Relaxed surfaces of LiCsB2C14 (Pmmm)

Miller indices refer to the conventional cell with roughly a = 5.0 Å, b = 8.7 Å, c = 9.9 Å. A slab's termination, or an adsorbate's site, needn't be the most stable one. Unless it was free, the lattice is the bulk crystal's, which may come from another functional.

A (110) slab (20 B, 140 C, 10 Cs and 10 Li atoms), relaxed in r2SCAN with the first 36 atoms held:
180
Lattice="9.8607 0 0 0 10.0862 0 0 0 37.4964" pbc="T T F"
Li 0 0.006 16.928
Cs 4.93 0.006 16.928
Li 0 5.049 16.928
Cs 4.93 5.049 16.928
C 1.925 1.256 17.658
C 7.935 1.256 17.658
B 1.925 3.779 17.662
B 7.935 3.779 17.662
C 1.905 6.326 17.706
C 7.956 6.326 17.706
C 1.912 8.83 17.658
C 7.948 8.83 17.658
C 1.925 0.014 18.376
C 7.935 0.014 18.376
C 1.939 2.481 18.412
C 7.922 2.481 18.412
C 1.905 5.085 18.423
C 7.956 5.085 18.423
C 1.903 7.574 18.384
C 7.958 7.574 18.384
C 1.939 0.055 19.814
C 7.922 0.055 19.814
C 1.903 5.049 19.842
C 7.958 5.049 19.842
C 1.905 7.538 19.803
C 7.956 7.538 19.803
C 1.925 2.522 19.85
C 7.935 2.522 19.85
C 1.905 6.296 20.52
C 7.956 6.296 20.52
C 1.925 1.281 20.568
C 7.935 1.281 20.568
C 1.912 3.793 20.568
C 7.948 3.793 20.568
B 1.925 8.843 20.564
B 7.935 8.843 20.564
Li 0 2.783 7.83
Li 0 5.152 8.026
Cs 4.93 5.403 8.839
C 1.411 3.79 8.978
C 8.45 3.79 8.978
C 1.425 6.305 9.069
C 8.436 6.305 9.069
B 0.836 8.809 9.168
B 9.025 8.809 9.168
C 0.704 1.324 9.403
C 9.157 1.324 9.403
Cs 4.93 0.761 9.555
C 1.461 2.576 9.705
C 8.4 2.576 9.705
C 1.687 5.048 9.676
C 8.174 5.048 9.676
C 1.515 7.519 9.727
C 8.346 7.519 9.727
C 1.343 0.032 9.753
C 8.518 0.032 9.753
C 1.962 2.479 11.056
C 7.899 2.479 11.056
C 1.935 5.099 11.102
C 7.926 5.099 11.102
C 1.898 7.576 11.127
C 7.962 7.576 11.127
C 1.885 10.083 11.071
C 7.976 10.083 11.071
C 2.033 1.241 11.767
C 7.828 1.241 11.767
B 2.052 3.788 11.822
B 7.808 3.788 11.822
C 1.965 6.323 11.838
C 7.895 6.323 11.838
C 1.988 8.835 11.829
C 7.873 8.835 11.829
Li 0 2.514 12.529
Li 0 7.57 12.574
Cs 4.93 7.496 12.833
Cs 4.93 2.703 13.102
B 2.048 1.252 13.28
B 7.813 1.252 13.28
C 2 3.798 13.335
C 7.861 3.798 13.335
C 1.972 6.311 13.298
C 7.889 6.311 13.298
C 2.012 8.824 13.286
C 7.849 8.824 13.286
C 1.962 2.556 14.05
C 7.899 2.556 14.05
C 1.957 5.048 14.014
C 7.903 5.048 14.014
C 1.972 7.579 14.008
C 7.888 7.579 14.008
C 2.026 10.046 14.045
C 7.835 10.046 14.045
C 1.92 5.012 15.432
C 7.941 5.012 15.432
C 1.963 7.619 15.446
C 7.898 7.619 15.446
C 1.958 0 15.48
C 7.902 0 15.48
C 1.92 2.522 15.469
C 7.941 2.522 15.469
C 1.912 3.77 16.149
C 7.948 3.77 16.149
C 1.925 1.267 16.199
C 7.935 1.267 16.199
B 1.931 6.319 16.194
B 7.93 6.319 16.194
C 1.94 8.844 16.201
C 7.921 8.844 16.201
Li 0 2.523 21.35
Li 0 7.585 21.33
Cs 4.93 7.619 21.621
Cs 4.93 2.4 21.67
C 1.958 1.269 22.027
C 7.902 1.269 22.027
C 1.954 3.777 22.023
C 7.907 3.777 22.023
B 1.931 6.305 22.029
B 7.929 6.305 22.029
C 1.935 8.855 22.076
C 7.925 8.855 22.076
C 2.001 2.534 22.743
C 7.86 2.534 22.743
C 2.023 0.013 22.756
C 7.837 0.013 22.756
C 1.996 5.003 22.769
C 7.864 5.003 22.769
C 1.958 7.615 22.788
C 7.903 7.615 22.788
C 2.158 2.572 24.174
C 7.703 2.572 24.174
C 2.073 5.044 24.201
C 7.788 5.044 24.201
C 2.108 7.581 24.196
C 7.752 7.581 24.196
C 2.219 10.064 24.163
C 7.641 10.064 24.163
B 2.32 1.285 24.931
B 7.541 1.285 24.931
C 2.136 3.8 24.928
C 7.725 3.8 24.928
C 2.099 6.312 24.905
C 7.761 6.312 24.905
C 2.272 8.821 24.873
C 7.588 8.821 24.873
Li 0 0.053 25.542
Li 0 5.022 25.586
Cs 4.93 5.311 26.177
C 2.052 6.299 26.344
C 7.809 6.299 26.344
C 2.269 1.306 26.449
C 7.592 1.306 26.449
C 2.087 3.79 26.373
C 7.774 3.79 26.373
B 2.309 8.834 26.389
B 7.552 8.834 26.389
C 2.129 0.068 27.145
C 7.732 0.068 27.145
C 2.008 2.539 27.119
C 7.852 2.539 27.119
C 1.899 5.054 27.062
C 7.962 5.054 27.062
C 2.053 7.519 27.088
C 7.808 7.519 27.088
C 1.328 0.023 28.329
C 8.532 0.023 28.329
C 1.323 7.564 28.312
C 8.537 7.564 28.312
C 1.362 2.508 28.39
C 8.498 2.508 28.39
C 1.343 5.1 28.369
C 8.518 5.1 28.369
Cs 4.93 0.953 28.608
C 0.72 1.247 28.718
C 9.14 1.247 28.718
C 0.716 6.356 28.72
C 9.144 6.356 28.72
C 0.703 8.836 28.655
C 9.157 8.836 28.655
B 0.818 3.804 28.973
B 9.042 3.804 28.973

A (110) slab (20 B, 140 C, 10 Cs and 10 Li atoms), relaxed in r2SCAN with the first 36 atoms held:
180
Lattice="9.8607 0 0 0 10.0862 0 0 0 37.4964" pbc="T T F"
Li 0 0.006 16.928
Cs 4.93 0.006 16.928
Li 0 5.049 16.928
Cs 4.93 5.049 16.928
C 1.925 1.256 17.658
C 7.935 1.256 17.658
B 1.925 3.779 17.662
B 7.935 3.779 17.662
C 1.905 6.326 17.706
C 7.956 6.326 17.706
C 1.912 8.83 17.658
C 7.948 8.83 17.658
C 1.925 0.014 18.376
C 7.935 0.014 18.376
C 1.939 2.481 18.412
C 7.922 2.481 18.412
C 1.905 5.085 18.423
C 7.956 5.085 18.423
C 1.903 7.574 18.384
C 7.958 7.574 18.384
C 1.939 0.055 19.814
C 7.922 0.055 19.814
C 1.903 5.049 19.842
C 7.958 5.049 19.842
C 1.905 7.538 19.803
C 7.956 7.538 19.803
C 1.925 2.522 19.85
C 7.935 2.522 19.85
C 1.905 6.296 20.52
C 7.956 6.296 20.52
C 1.925 1.281 20.568
C 7.935 1.281 20.568
C 1.912 3.793 20.568
C 7.948 3.793 20.568
B 1.925 8.843 20.564
B 7.935 8.843 20.564
Li 0 2.768 7.83
Li 0 5.13 8.024
Cs 4.93 5.36 8.926
C 1.4 3.787 8.981
C 8.46 3.787 8.981
C 1.393 6.304 9.087
C 8.468 6.304 9.087
B 0.836 8.811 9.171
B 9.025 8.811 9.171
C 0.705 1.321 9.405
C 9.156 1.321 9.405
Cs 4.93 0.725 9.565
C 1.461 2.573 9.707
C 8.4 2.573 9.707
C 1.672 5.044 9.677
C 8.189 5.044 9.677
C 1.508 7.519 9.731
C 8.353 7.519 9.731
C 1.345 0.032 9.754
C 8.516 0.032 9.754
C 1.967 2.478 11.056
C 7.893 2.478 11.056
C 1.944 5.099 11.1
C 7.917 5.099 11.1
C 1.896 7.576 11.13
C 7.965 7.576 11.13
C 1.886 10.082 11.073
C 7.975 10.082 11.073
C 2.035 1.24 11.769
C 7.826 1.24 11.769
B 2.064 3.787 11.821
B 7.797 3.787 11.821
C 1.968 6.323 11.839
C 7.893 6.323 11.839
C 1.988 8.835 11.831
C 7.873 8.835 11.831
Li 0 2.522 12.53
Li 0 7.569 12.585
Cs 4.93 7.491 12.868
Cs 4.93 2.68 13.125
B 2.046 1.251 13.281
B 7.815 1.251 13.281
C 2.002 3.798 13.334
C 7.859 3.798 13.334
C 1.972 6.31 13.298
C 7.889 6.31 13.298
C 2.011 8.824 13.287
C 7.849 8.824 13.287
C 1.96 2.556 14.05
C 7.9 2.556 14.05
C 1.958 5.048 14.014
C 7.903 5.048 14.014
C 1.971 7.579 14.009
C 7.89 7.579 14.009
C 2.025 10.045 14.046
C 7.836 10.045 14.046
C 1.921 5.011 15.432
C 7.94 5.011 15.432
C 1.961 7.619 15.446
C 7.9 7.619 15.446
C 1.958 -0.001 15.481
C 7.903 -0.001 15.481
C 1.919 2.522 15.469
C 7.942 2.522 15.469
C 1.912 3.77 16.15
C 7.948 3.77 16.15
C 1.925 1.267 16.2
C 7.936 1.267 16.2
B 1.93 6.318 16.194
B 7.931 6.318 16.194
C 1.939 8.843 16.201
C 7.922 8.843 16.201
Li 0 7.585 21.33
Li 0 2.523 21.351
Cs 4.93 7.617 21.63
Cs 4.93 2.395 21.684
C 1.958 1.27 22.026
C 7.903 1.27 22.026
C 1.954 3.778 22.022
C 7.907 3.778 22.022
B 1.93 6.305 22.028
B 7.931 6.305 22.028
C 1.935 8.855 22.076
C 7.926 8.855 22.076
C 2.001 2.535 22.743
C 7.86 2.535 22.743
C 2.024 0.014 22.756
C 7.837 0.014 22.756
C 1.996 5.003 22.769
C 7.865 5.003 22.769
C 1.957 7.616 22.788
C 7.904 7.616 22.788
C 2.158 2.573 24.173
C 7.702 2.573 24.173
C 2.073 5.045 24.2
C 7.788 5.045 24.2
C 2.109 7.582 24.195
C 7.752 7.582 24.195
C 2.221 10.064 24.162
C 7.64 10.064 24.162
B 2.321 1.285 24.93
B 7.54 1.285 24.93
C 2.137 3.801 24.927
C 7.724 3.801 24.927
C 2.099 6.313 24.904
C 7.762 6.313 24.904
C 2.274 8.821 24.872
C 7.586 8.821 24.872
Li 0 0.055 25.564
Li 0 5.02 25.589
Cs 4.93 5.319 26.187
C 2.051 6.3 26.342
C 7.81 6.3 26.342
C 2.269 1.307 26.448
C 7.591 1.307 26.448
C 2.088 3.791 26.371
C 7.773 3.791 26.371
B 2.311 8.834 26.388
B 7.55 8.834 26.388
C 2.13 0.068 27.145
C 7.731 0.068 27.145
C 2.009 2.54 27.118
C 7.851 2.54 27.118
C 1.898 5.055 27.061
C 7.962 5.055 27.061
C 2.052 7.521 27.087
C 7.808 7.521 27.087
C 1.329 0.023 28.328
C 8.532 0.023 28.328
C 1.323 7.566 28.312
C 8.537 7.566 28.312
C 1.364 2.509 28.389
C 8.497 2.509 28.389
C 1.344 5.101 28.368
C 8.517 5.101 28.368
Cs 4.93 0.958 28.605
C 0.72 1.248 28.716
C 9.141 1.248 28.716
C 0.716 6.357 28.718
C 9.145 6.357 28.718
C 0.704 8.837 28.656
C 9.157 8.837 28.656
B 0.819 3.805 28.971
B 9.041 3.805 28.971

A (100) slab (12 B, 84 C, 6 Cs and 6 Li atoms), relaxed in r2SCAN with the first 36 atoms held:
108
Lattice="8.7332 0 0 0 9.8607 0 0 0 30.3073" pbc="T T F"
Li 4.367 0 13.236
C 1.458 1.903 13.236
C 2.909 1.912 13.236
C 5.825 1.912 13.236
C 7.275 1.903 13.236
Cs 4.367 4.93 13.236
C 2.909 7.948 13.236
C 5.825 7.948 13.236
C 1.458 7.958 13.236
C 7.275 7.958 13.236
C 0.717 1.905 14.447
C 8.016 1.905 14.447
C 0.717 7.956 14.447
C 8.016 7.956 14.447
C 3.65 1.925 14.493
C 5.084 1.925 14.493
C 3.65 7.935 14.493
C 5.084 7.935 14.493
Li 0 0 15.759
B 1.466 1.925 15.759
C 2.966 1.939 15.759
C 5.768 1.939 15.759
B 7.267 1.925 15.759
Cs 0 4.93 15.759
B 1.466 7.935 15.759
C 2.966 7.922 15.759
C 5.768 7.922 15.759
B 7.267 7.935 15.759
C 3.65 1.925 17.025
C 5.084 1.925 17.025
C 3.65 7.935 17.025
C 5.084 7.935 17.025
C 0.717 1.905 17.071
C 8.016 1.905 17.071
C 0.717 7.956 17.071
C 8.016 7.956 17.071
Cs 4.367 4.93 7.769
Li 4.367 0 7.957
C 2.93 1.845 8.256
C 5.803 1.845 8.256
C 2.93 8.015 8.256
C 5.803 8.015 8.256
C 1.685 1.872 8.436
C 7.049 1.872 8.436
C 1.685 7.988 8.436
C 7.049 7.988 8.436
C 0.696 1.857 9.358
C 8.037 1.857 9.358
C 0.696 8.004 9.358
C 8.037 8.004 9.358
C 3.668 1.928 9.489
C 5.065 1.928 9.489
C 3.668 7.933 9.489
C 5.065 7.933 9.489
Cs 0 4.93 10.526
B 1.472 1.912 10.712
C 2.964 1.942 10.729
C 5.769 1.942 10.729
B 7.261 1.912 10.712
B 1.472 7.949 10.712
C 2.964 7.919 10.729
C 5.769 7.919 10.729
B 7.261 7.949 10.712
Li 0 0 10.782
C 0.713 1.909 12.018
C 3.649 1.93 11.991
C 5.084 1.93 11.991
C 8.021 1.909 12.018
C 3.649 7.931 11.991
C 5.084 7.931 11.991
C 0.713 7.951 12.018
C 8.021 7.951 12.018
Li 4.367 0 18.258
C 1.455 1.902 18.286
C 2.903 1.905 18.266
C 5.83 1.905 18.266
C 7.278 1.902 18.286
C 1.455 7.959 18.286
C 2.903 7.956 18.266
C 5.83 7.956 18.266
C 7.278 7.959 18.286
C 0.71 1.92 19.504
C 3.65 1.896 19.504
C 5.083 1.896 19.504
C 8.023 1.92 19.504
C 0.71 7.94 19.504
C 8.023 7.94 19.504
C 3.65 7.965 19.504
C 5.083 7.965 19.504
Cs 4.367 4.93 20.323
Li 0 0 20.827
B 1.47 1.933 20.818
C 2.927 1.922 20.759
C 5.807 1.922 20.759
B 7.263 1.933 20.818
B 1.47 7.928 20.818
C 2.927 7.938 20.759
C 5.807 7.938 20.759
B 7.263 7.928 20.818
C 3.753 1.949 21.874
C 4.98 1.949 21.874
C 3.753 7.911 21.874
C 4.98 7.911 21.874
C 0.62 1.867 22.072
C 8.114 1.867 22.072
C 0.62 7.994 22.072
C 8.114 7.994 22.072
Cs 0 4.93 22.909

A (100) slab (16 B, 112 C, 8 Cs and 8 Li atoms), relaxed in r2SCAN with the first 36 atoms held:
144
Lattice="8.7332 0 0 0 9.8607 0 0 0 35.3533" pbc="T T F"
Li 0 0 15.759
B 1.466 1.925 15.759
C 2.966 1.939 15.759
C 5.768 1.939 15.759
B 7.267 1.925 15.759
Cs 0 4.93 15.759
B 1.466 7.935 15.759
C 2.966 7.922 15.759
C 5.768 7.922 15.759
B 7.267 7.935 15.759
C 3.65 1.925 17.025
C 5.084 1.925 17.025
C 3.65 7.935 17.025
C 5.084 7.935 17.025
C 0.717 1.905 17.071
C 8.016 1.905 17.071
C 0.717 7.956 17.071
C 8.016 7.956 17.071
Li 4.367 0 18.282
C 1.458 1.903 18.282
C 2.909 1.912 18.282
C 5.825 1.912 18.282
C 7.275 1.903 18.282
Cs 4.367 4.93 18.282
C 2.909 7.948 18.282
C 5.825 7.948 18.282
C 1.458 7.958 18.282
C 7.275 7.958 18.282
C 0.717 1.905 19.493
C 3.65 1.925 19.539
C 5.084 1.925 19.539
C 8.016 1.905 19.493
C 3.65 7.935 19.539
C 5.084 7.935 19.539
C 0.717 7.956 19.493
C 8.016 7.956 19.493
Cs 4.367 4.93 7.789
Li 4.367 0 7.959
C 2.93 1.843 8.26
C 5.803 1.843 8.26
C 2.93 8.018 8.26
C 5.803 8.018 8.26
C 1.685 1.876 8.431
C 7.049 1.876 8.431
C 1.685 7.984 8.431
C 7.049 7.984 8.431
C 0.696 1.86 9.355
C 8.038 1.86 9.355
C 0.696 8 9.355
C 8.038 8 9.355
C 3.67 1.931 9.491
C 5.063 1.931 9.491
C 3.67 7.93 9.491
C 5.063 7.93 9.491
Cs 0 4.93 10.466
B 1.472 1.919 10.709
C 2.964 1.949 10.732
C 5.769 1.949 10.732
B 7.261 1.919 10.709
B 1.472 7.941 10.709
C 2.964 7.912 10.732
C 5.769 7.912 10.732
B 7.261 7.941 10.709
Li 0 0 10.769
C 0.712 1.922 12.014
C 3.65 1.938 11.994
C 5.084 1.938 11.994
C 8.021 1.922 12.014
C 0.712 7.939 12.014
C 3.65 7.922 11.994
C 5.084 7.922 11.994
C 8.021 7.939 12.014
C 1.46 1.915 13.231
C 2.906 1.92 13.242
C 5.827 1.92 13.242
C 7.273 1.915 13.231
C 1.46 7.946 13.231
C 2.906 7.941 13.242
C 5.827 7.941 13.242
C 7.273 7.946 13.231
Li 4.367 0 13.272
Cs 4.367 4.93 13.317
C 0.716 1.91 14.441
C 8.017 1.91 14.441
C 0.716 7.95 14.441
C 8.017 7.95 14.441
C 3.649 1.926 14.497
C 5.084 1.926 14.497
C 3.649 7.935 14.497
C 5.084 7.935 14.497
Li 0 0 20.799
B 1.465 1.899 20.807
C 2.964 1.925 20.799
C 5.77 1.925 20.799
B 7.268 1.899 20.807
C 2.964 7.936 20.799
C 5.77 7.936 20.799
B 1.465 7.962 20.807
B 7.268 7.962 20.807
Cs 0 4.93 21.495
C 0.715 1.849 22.124
C 8.018 1.849 22.124
C 3.65 1.921 22.057
C 5.083 1.921 22.057
C 3.65 7.939 22.057
C 5.083 7.939 22.057
C 0.715 8.012 22.124
C 8.018 8.012 22.124
Li 4.367 0 23.285
C 1.458 1.876 23.335
C 2.905 1.899 23.307
C 5.829 1.899 23.307
C 7.275 1.876 23.335
C 1.458 7.985 23.335
C 2.905 7.962 23.307
C 5.829 7.962 23.307
C 7.275 7.985 23.335
C 3.65 1.9 24.546
C 5.083 1.9 24.546
C 3.65 7.96 24.546
C 5.083 7.96 24.546
C 0.71 1.916 24.552
C 8.023 1.916 24.552
C 0.71 7.945 24.552
C 8.023 7.945 24.552
Cs 4.367 4.93 25.386
C 2.926 1.933 25.803
C 5.807 1.933 25.803
C 2.926 7.928 25.803
C 5.807 7.928 25.803
Li 0 0 25.901
B 1.471 1.951 25.865
B 7.262 1.951 25.865
B 1.471 7.91 25.865
B 7.262 7.91 25.865
C 3.754 1.961 26.919
C 4.979 1.961 26.919
C 3.754 7.899 26.919
C 4.979 7.899 26.919
C 0.619 1.902 27.121
C 8.114 1.902 27.121
C 0.619 7.959 27.121
C 8.114 7.959 27.121
Cs 0 4.93 28.117

A (102) slab (12 B, 84 C, 6 Cs and 6 Li atoms), relaxed in r2SCAN with the first 36 atoms held:
108
Lattice="8.7332 0 0 0 14.1098 0 0 0 26.2049" pbc="T T F"
C 3.65 1.031 11.716
C 5.084 1.031 11.716
C 0.717 1.012 11.763
C 8.016 1.012 11.763
C 1.458 6.416 11.807
C 2.909 6.423 11.814
C 5.825 6.423 11.814
C 7.275 6.416 11.807
Li 0 3.282 12.209
Cs 0 10.337 12.209
C 1.458 0.148 12.611
C 2.909 0.141 12.604
C 5.825 0.141 12.604
C 7.275 0.148 12.611
C 3.65 5.533 12.701
C 5.084 5.533 12.701
C 0.717 5.552 12.655
C 8.016 5.552 12.655
C 3.65 13.342 13.474
C 5.084 13.342 13.474
C 0.717 13.39 13.456
C 8.016 13.39 13.456
B 1.466 4.627 13.586
C 2.966 4.637 13.596
C 5.768 4.637 13.596
B 7.267 4.627 13.586
Li 4.367 1.477 13.972
Cs 4.367 8.532 13.972
C 2.966 12.427 14.348
C 5.768 12.427 14.348
B 1.466 12.437 14.358
B 7.267 12.437 14.358
C 0.717 3.675 14.488
C 3.65 3.722 14.471
C 5.084 3.722 14.471
C 8.016 3.675 14.488
Cs 0 0.312 8.312
C 3.742 4.542 8.321
C 4.991 4.542 8.321
C 0.634 4.678 8.371
C 8.1 4.678 8.371
C 1.66 9.973 8.536
C 7.074 9.973 8.536
C 2.898 10.111 8.524
C 5.836 10.111 8.524
Li 0 6.843 8.762
C 2.883 3.746 9.11
C 5.851 3.746 9.11
C 1.477 3.815 9.125
C 7.256 3.815 9.125
C 0.694 9.189 9.105
C 8.039 9.189 9.105
C 3.672 9.226 9.329
C 5.061 9.226 9.329
C 3.651 2.821 9.951
C 5.083 2.821 9.951
C 0.709 2.951 9.97
C 8.024 2.951 9.97
B 1.47 8.228 10.047
B 7.263 8.228 10.047
C 2.963 8.273 10.122
C 5.77 8.273 10.122
Cs 4.367 12.354 10.248
Li 4.367 5.106 10.423
C 2.961 1.923 10.827
C 5.772 1.923 10.827
B 1.466 1.953 10.842
B 7.267 1.953 10.842
C 0.712 7.271 10.938
C 8.021 7.271 10.938
C 3.65 7.341 10.969
C 5.083 7.341 10.969
C 3.651 11.517 15.22
C 5.082 11.517 15.22
C 1.455 2.81 15.346
C 2.904 2.832 15.339
C 5.829 2.832 15.339
C 7.278 2.81 15.346
C 0.714 11.53 15.318
C 8.02 11.53 15.318
Li 0 13.794 15.761
Cs 0 6.507 15.936
C 2.913 10.61 16.093
C 5.82 10.61 16.093
C 3.65 1.943 16.205
C 5.083 1.943 16.205
C 0.71 1.952 16.207
C 8.024 1.952 16.207
C 1.463 10.659 16.152
C 7.271 10.659 16.152
C 3.637 9.556 16.806
C 5.096 9.556 16.806
C 0.704 9.777 17.005
C 8.029 9.777 17.005
B 1.464 1.009 17.136
C 2.917 1.038 17.067
C 5.816 1.038 17.067
B 7.269 1.009 17.136
Li 4.367 12.053 17.338
C 2.971 8.482 17.472
C 5.762 8.482 17.472
B 1.672 8.88 17.626
B 7.062 8.88 17.626
C 3.753 0.216 17.821
C 4.98 0.216 17.821
Cs 4.367 5.642 17.865
C 0.618 0.062 17.965
C 8.115 0.062 17.965

A (102) slab (12 B, 84 C, 6 Cs and 6 Li atoms), relaxed in r2SCAN with the first 36 atoms held:
108
Lattice="8.7332 0 0 0 14.1098 0 0 0 26.2049" pbc="T T F"
C 3.65 1.031 11.716
C 5.084 1.031 11.716
C 0.717 1.012 11.763
C 8.016 1.012 11.763
C 1.458 6.416 11.807
C 2.909 6.423 11.814
C 5.825 6.423 11.814
C 7.275 6.416 11.807
Li 0 3.282 12.209
Cs 0 10.337 12.209
C 1.458 0.148 12.611
C 2.909 0.141 12.604
C 5.825 0.141 12.604
C 7.275 0.148 12.611
C 3.65 5.533 12.701
C 5.084 5.533 12.701
C 0.717 5.552 12.655
C 8.016 5.552 12.655
C 3.65 13.342 13.474
C 5.084 13.342 13.474
C 0.717 13.39 13.456
C 8.016 13.39 13.456
B 1.466 4.627 13.586
C 2.966 4.637 13.596
C 5.768 4.637 13.596
B 7.267 4.627 13.586
Li 4.367 1.477 13.972
Cs 4.367 8.532 13.972
C 2.966 12.427 14.348
C 5.768 12.427 14.348
B 1.466 12.437 14.358
B 7.267 12.437 14.358
C 0.717 3.675 14.488
C 3.65 3.722 14.471
C 5.084 3.722 14.471
C 8.016 3.675 14.488
C 3.742 4.552 8.332
C 4.992 4.552 8.332
Cs 0 0.166 8.412
C 0.634 4.668 8.36
C 8.099 4.668 8.36
C 1.656 9.984 8.534
C 7.077 9.984 8.534
C 2.896 10.111 8.529
C 5.838 10.111 8.529
Li 0 6.833 8.762
C 2.884 3.745 9.11
C 5.849 3.745 9.11
C 1.475 3.805 9.114
C 7.258 3.805 9.114
C 0.694 9.191 9.105
C 8.039 9.191 9.105
C 3.673 9.224 9.328
C 5.061 9.224 9.328
C 0.709 2.928 9.946
C 8.024 2.928 9.946
C 3.65 2.821 9.951
C 5.083 2.821 9.951
B 1.47 8.227 10.045
B 7.264 8.227 10.045
C 2.962 8.271 10.12
C 5.771 8.271 10.12
Cs 4.367 12.343 10.273
Li 4.367 5.105 10.433
B 1.466 1.943 10.833
C 2.962 1.92 10.825
C 5.772 1.92 10.825
B 7.267 1.943 10.833
C 0.713 7.271 10.938
C 8.021 7.271 10.938
C 3.65 7.339 10.968
C 5.083 7.339 10.968
C 3.651 11.516 15.218
C 5.082 11.516 15.218
C 1.455 2.807 15.343
C 2.904 2.83 15.338
C 5.829 2.83 15.338
C 7.278 2.807 15.343
C 0.714 11.528 15.315
C 8.02 11.528 15.315
Li 0 13.79 15.749
Cs 0 6.493 15.955
C 2.913 10.608 16.091
C 5.82 10.608 16.091
C 1.462 10.655 16.149
C 7.271 10.655 16.149
C 0.71 1.943 16.198
C 3.65 1.938 16.201
C 5.083 1.938 16.201
C 8.023 1.943 16.198
C 3.637 9.554 16.804
C 5.096 9.554 16.804
C 0.704 9.772 16.998
C 8.029 9.772 16.998
B 1.464 0.997 17.123
C 2.918 1.029 17.057
C 5.816 1.029 17.057
B 7.27 0.997 17.123
Li 4.367 12.034 17.345
C 2.972 8.479 17.468
C 5.762 8.479 17.468
B 1.671 8.875 17.618
B 7.062 8.875 17.618
C 3.753 0.205 17.809
C 4.98 0.205 17.809
Cs 4.367 5.651 17.873
C 0.618 0.048 17.951
C 8.115 0.048 17.951

A (122) slab (16 B, 112 C, 8 Cs and 8 Li atoms), relaxed in r2SCAN with the first 54 atoms held:
144
Lattice="13.1721 0 0 5.7902 12.0247 0 0 0 27.4291" pbc="T T F"
B 9.795 4.818 11.692
C 12.657 10.799 11.741
C 7.84 1.519 12.145
C 3.521 3.062 12.076
C 6.431 9.028 12.062
C 10.742 7.528 12.151
C 8.333 2.836 12.339
C 3.964 4.408 12.326
B 6.913 10.442 12.293
C 11.243 8.88 12.376
C 2.088 1.117 12.766
C 4.991 7.126 12.771
Li 4.487 1.021 12.914
C 9.283 5.622 12.865
Cs 13.968 7.033 12.914
C 12.194 11.588 12.851
C 2.57 2.478 12.977
C 5.481 8.444 12.963
C 6.885 0.925 13.062
C 9.773 6.941 13.057
B 7.851 3.625 13.535
C 3.521 5.187 13.452
C 10.8 9.659 13.501
C 6.431 11.23 13.489
C 1.134 0.523 13.683
C 4.022 6.539 13.677
C 8.333 5.038 13.766
C 11.243 11.005 13.752
C 2.106 3.267 14.087
B 4.968 9.248 14.136
C 6.403 1.674 14.218
C 9.283 7.655 14.182
Cs 11.073 3.138 14.286
Li 7.382 9.151 14.286
C 2.57 4.603 14.353
B 9.795 9.054 14.436
C 5.481 10.647 14.389
C 6.867 3.01 14.484
C 0.641 1.238 14.805
C 3.521 7.297 14.819
C 7.84 5.754 14.888
C 10.742 11.763 14.894
B 14.295 2.652 15.037
C 5.453 1.09 15.119
C 8.333 7.071 15.083
C 17.136 8.643 15.07
C 15.26 5.352 15.509
C 18.163 11.361 15.515
C 6.403 3.799 15.595
C 9.283 9.857 15.609
C 12.862 0.655 15.706
Li 4.487 5.256 15.657
C 15.742 6.713 15.72
Cs 13.968 11.268 15.657
Cs 16.034 8.797 6.839
Li 11.508 8.733 8.33
C 13.696 7.887 8.519
C 9.6 9.548 8.566
C 14.997 11.155 8.625
B 4.924 0.845 8.904
Li 7.468 1.003 8.939
C 5.608 2.052 8.934
C 12.433 5.472 8.947
C 8.078 7.309 8.889
C 8.668 8.487 8.911
B 9.657 0.379 9.037
C 12.774 6.811 9.089
Cs 14.14 2.738 9.216
C 13.546 9.048 9.364
C 9.286 10.657 9.399
C 6.404 5.025 9.542
B 7.103 6.318 9.475
C 14.088 10.453 9.471
C 10.954 3.363 9.581
C 9.778 12.017 9.584
C 11.44 4.697 9.677
C 5.089 2.826 9.993
C 9.399 1.392 10.097
C 7.796 8.994 10.107
C 5.594 4.194 10.185
C 12.116 7.439 10.216
C 9.916 2.74 10.327
C 8.264 10.308 10.314
C 12.595 8.732 10.413
C 3.549 0.917 10.692
C 6.427 7.007 10.742
B 13.646 11.34 10.722
C 10.836 5.442 10.81
C 4.054 2.288 10.914
C 6.898 8.328 10.937
C 8.381 0.765 10.992
C 11.216 6.781 11.043
C 9.304 3.424 11.442
B 4.981 5.03 11.396
Cs 16.909 10.772 11.403
C 7.848 11.103 11.37
C 12.165 9.487 11.51
C 2.56 0.392 11.614
Li 7.439 4.983 11.613
C 5.486 6.413 11.626
C 6.889 5.146 15.813
C 9.781 11.167 15.771
C 5.018 1.872 16.231
C 13.925 3.433 16.174
C 16.668 9.415 16.203
B 7.825 7.899 16.264
C 14.272 4.773 16.394
C 17.156 10.798 16.43
C 5.479 3.188 16.501
C 8.306 9.336 16.52
C 15.169 7.453 16.823
C 9.24 11.909 16.831
Li 1.492 1.405 16.898
B 12.38 1.547 16.864
C 12.96 2.955 17.041
C 6.393 5.891 16.964
B 4.004 1.27 17.13
C 15.681 8.806 17.063
C 6.83 7.252 17.182
C 13.487 5.298 17.482
C 16.586 11.609 17.549
C 11.248 1.013 17.742
C 5 3.867 17.702
B 13.978 6.759 17.744
C 7.75 10.087 17.655
C 8.313 11.432 17.798
C 12.568 4.033 17.896
C 5.445 5.228 17.883
Cs 10.445 6.87 18.125
C 15.207 9.682 18.159
C 6.364 8.148 18.261
C 15.606 11.023 18.417
C 3.618 1.938 18.496
C 11.044 2.205 18.496
C 6.721 9.511 18.467
B 2.961 0.631 18.65
C 11.464 3.414 18.619
C 4.235 3.142 18.671
C 13.57 7.877 18.737
C 14.187 8.949 18.818
Li 17.973 10.213 18.821
C 5.075 6.146 18.885
C 5.431 7.335 18.974
Cs 8.317 1.216 20.055
